Relaxed structures from a DFT study of a neutral Al atom on Si's site in clean Si(111)-2×2 with adatoms

They can include metastable forms and reference structures, such as a clean host or a free molecule. Learned potentials proposed many of the starting structures, and made any amorphous part.

A slab (AlH12Si122, net moment 1 μB), relaxed in r2SCAN+rVV10 with the first 36 atoms held:
135
Lattice="13.3149 0 0 6.6575 11.5311 0 0 0 27.5" pbc="T T F"
H 4.438 0 6
H 11.096 0 6
H 1.11 1.922 6
H 7.767 1.922 6
H 4.438 3.844 6
H 11.096 3.844 6
H 7.767 5.766 6
H 14.425 5.766 6
H 4.438 7.687 6
H 11.096 7.687 6
H 7.767 9.609 6
H 14.425 9.609 6
Si 4.438 0 7.49
Si 11.096 0 7.49
Si 1.11 1.922 7.49
Si 7.767 1.922 7.49
Si 4.438 3.844 7.49
Si 11.096 3.844 7.49
Si 7.767 5.766 7.49
Si 14.425 5.766 7.49
Si 4.438 7.687 7.49
Si 11.096 7.687 7.49
Si 7.767 9.609 7.49
Si 14.425 9.609 7.49
Si 0 0 8.275
Si 6.657 0 8.275
Si 3.329 1.922 8.275
Si 9.986 1.922 8.275
Si 6.658 3.844 8.275
Si 13.315 3.844 8.275
Si 3.329 5.766 8.275
Si 9.986 5.766 8.275
Si 6.657 7.687 8.275
Si 13.315 7.687 8.275
Si 9.986 9.609 8.275
Si 16.644 9.609 8.275
Si 13.317 0.012 10.625
Si 3.325 1.921 10.624
Si 9.982 1.929 10.623
Si 13.318 3.837 10.625
Si 6.67 3.851 10.612
Si 3.334 5.767 10.636
Si 9.974 5.758 10.612
Si 6.662 7.68 10.625
Si 13.317 7.69 10.625
Si 9.982 9.605 10.636
Si 16.632 9.613 10.625
Si 13.319 11.525 10.625
Si 2.218 0.001 11.424
Si 8.876 0.005 11.429
Si 5.553 1.926 11.37
Si 12.201 1.925 11.429
Si 2.22 3.843 11.422
Si 8.876 3.844 11.388
Si 5.555 5.762 11.429
Si 12.2 5.763 11.37
Si 8.876 7.679 11.429
Si 15.533 7.689 11.424
Si 12.205 9.608 11.422
Si 18.862 9.611 11.364
Si 5.54 1.9 13.709
Si 12.228 5.762 13.709
Si 18.859 9.616 13.701
Si 2.216 0.008 13.789
Si 12.235 1.929 13.797
Si 2.224 3.839 13.787
Al 8.874 3.849 13.806
Si 5.551 5.785 13.798
Si 8.858 7.694 13.798
Si 15.529 7.694 13.789
Si 12.207 9.603 13.787
Si 15.513 11.509 13.797
Si 4.44 0.014 14.528
Si 4.463 3.817 14.523
Si 14.412 5.771 14.528
Si 11.106 7.653 14.523
Si 17.756 7.723 14.521
Si 7.735 9.625 14.521
Si 17.763 11.515 14.518
Si 1.127 1.92 14.596
Si 7.706 1.871 14.555
Si 11.171 3.871 14.555
Si 7.739 5.814 14.631
Si 14.418 9.593 14.596
Si 4.479 0.067 16.889
Si 7.673 1.902 16.896
Si 4.481 3.775 16.883
Si 11.16 3.915 16.897
Si 14.345 5.764 16.889
Si 11.134 7.616 16.883
Si 17.786 7.75 16.883
Si 7.696 9.612 16.883
Si 17.784 11.479 16.878
Si 1.12 1.942 16.973
Si 7.762 5.775 16.985
Si 14.402 9.61 16.972
Si 9.977 1.937 17.304
Si 3.327 5.76 17.315
Si 9.992 9.608 17.315
Si 13.322 0.02 17.755
Si 3.328 1.922 17.799
Si 6.662 3.848 17.794
Si 13.324 3.843 17.825
Si 9.981 5.764 17.794
Si 6.658 7.686 17.784
Si 13.316 7.688 17.8
Si 16.623 9.613 17.755
Si 13.311 11.523 17.825
Si 9.978 1.938 19.594
Si 16.633 5.761 19.602
Si 9.997 9.616 19.602
Si 13.307 -0.001 20.159
Si 6.566 0.127 20.224
Si 3.486 1.935 20.205
Si 6.583 3.708 20.198
Si 13.251 3.987 20.223
Si 10.141 5.762 20.198
Si 13.225 7.558 20.205
Si 6.645 7.709 20.183
Si 16.649 9.616 20.159
Si 8.906 0.135 20.742
Si 12.075 1.964 20.741
Si 8.925 3.76 20.719
Si 2.274 3.936 20.738
Si 5.419 5.733 20.742
Si 15.564 7.563 20.738
Si 8.97 7.783 20.742
Si 12.099 9.608 20.739
Si 8.97 11.443 20.738
Si 18.855 9.623 20.869
Si 5.546 1.929 21.339
Si 12.2 5.771 21.341
Si 9.974 1.944 22.027
Si 3.324 5.754 22.032
Si 9.998 9.607 22.032

A slab (AlH12Si122, net moment 1 μB), relaxed in r2SCAN+rVV10 with the first 36 atoms held:
135
Lattice="13.3149 0 0 6.6575 11.5311 0 0 0 27.5" pbc="T T F"
H 4.438 0 6
H 11.096 0 6
H 1.11 1.922 6
H 7.767 1.922 6
H 4.438 3.844 6
H 11.096 3.844 6
H 7.767 5.766 6
H 14.425 5.766 6
H 4.438 7.687 6
H 11.096 7.687 6
H 7.767 9.609 6
H 14.425 9.609 6
Si 4.438 0 7.49
Si 11.096 0 7.49
Si 1.11 1.922 7.49
Si 7.767 1.922 7.49
Si 4.438 3.844 7.49
Si 11.096 3.844 7.49
Si 7.767 5.766 7.49
Si 14.425 5.766 7.49
Si 4.438 7.687 7.49
Si 11.096 7.687 7.49
Si 7.767 9.609 7.49
Si 14.425 9.609 7.49
Si 0 0 8.275
Si 6.657 0 8.275
Si 3.329 1.922 8.275
Si 9.986 1.922 8.275
Si 6.658 3.844 8.275
Si 13.315 3.844 8.275
Si 3.329 5.766 8.275
Si 9.986 5.766 8.275
Si 6.657 7.687 8.275
Si 13.315 7.687 8.275
Si 9.986 9.609 8.275
Si 16.644 9.609 8.275
Si 0.009 0.007 10.624
Si 3.326 1.922 10.612
Si 9.985 1.922 10.637
Si 6.659 3.846 10.612
Si 13.324 3.838 10.624
Si 3.329 5.764 10.637
Si 9.976 5.761 10.624
Si 6.658 7.677 10.624
Si 13.316 7.699 10.624
Si 9.987 9.611 10.637
Si 16.633 9.614 10.624
Si 13.316 11.529 10.612
Si 5.548 1.922 11.319
Si 2.223 0.004 11.43
Si 8.871 0.001 11.43
Si 12.208 1.922 11.423
Si 2.223 3.84 11.431
Si 8.871 3.842 11.43
Si 5.55 5.76 11.43
Si 12.205 5.766 11.363
Si 8.875 7.685 11.423
Si 15.533 7.689 11.423
Si 5.548 9.609 11.363
Si 12.207 9.615 11.43
Al 5.548 1.922 13.708
Si 12.205 5.766 13.697
Si 5.548 9.609 13.696
Si 12.216 1.922 13.788
Si 8.896 3.848 13.799
Si 15.521 3.859 13.799
Si 5.541 5.785 13.799
Si 8.871 7.678 13.788
Si 15.528 7.697 13.788
Si 12.199 9.59 13.799
Si 8.863 11.516 13.799
Si 15.554 11.527 13.799
Si 4.423 3.87 14.55
Si 11.128 3.876 14.526
Si 14.38 5.778 14.526
Si 11.108 7.643 14.526
Si 17.765 7.732 14.526
Si 7.723 9.598 14.526
Si 17.786 11.498 14.526
Si 1.115 1.922 14.595
Si 7.798 1.922 14.55
Si 7.764 5.761 14.595
Si 14.422 9.614 14.595
Si 11.08 11.504 14.55
Si 4.462 0.043 16.899
Si 7.718 1.923 16.899
Si 4.462 3.802 16.898
Si 11.137 3.914 16.887
Si 14.342 5.768 16.887
Si 11.135 7.616 16.886
Si 17.792 7.76 16.887
Si 7.685 9.609 16.886
Si 17.795 11.461 16.886
Si 14.406 1.923 16.969
Si 7.775 5.782 16.969
Si 14.433 9.595 16.969
Si 10.001 1.922 17.33
Si 16.636 5.778 17.33
Si 9.979 9.597 17.33
Si 0.003 0.003 17.801
Si 3.312 1.923 17.759
Si 13.317 3.842 17.802
Si 6.665 3.859 17.759
Si 9.982 5.765 17.802
Si 6.657 7.685 17.802
Si 13.315 7.692 17.802
Si 16.639 9.611 17.802
Si 13.323 11.517 17.759
Si 9.997 1.928 19.617
Si 16.634 5.783 19.617
Si 9.977 9.603 19.617
Si 6.656 0.004 20.165
Si 3.33 1.925 20.165
Si 6.654 3.845 20.165
Si 13.229 3.976 20.207
Si 10.141 5.778 20.207
Si 13.242 7.551 20.207
Si 6.586 7.828 20.207
Si 16.798 9.605 20.207
Si 19.885 11.403 20.206
Si 8.976 0.098 20.748
Si 12.106 1.924 20.741
Si 8.975 3.753 20.748
Si 15.565 3.981 20.748
Si 5.414 5.807 20.748
Si 15.581 7.607 20.742
Si 8.925 7.775 20.741
Si 12.071 9.572 20.748
Si 8.907 11.4 20.748
Si 5.547 1.924 20.839
Si 12.204 5.768 21.337
Si 18.862 9.611 21.336
Si 10.017 1.924 22.05
Si 16.626 5.796 22.05
Si 9.968 9.584 22.05
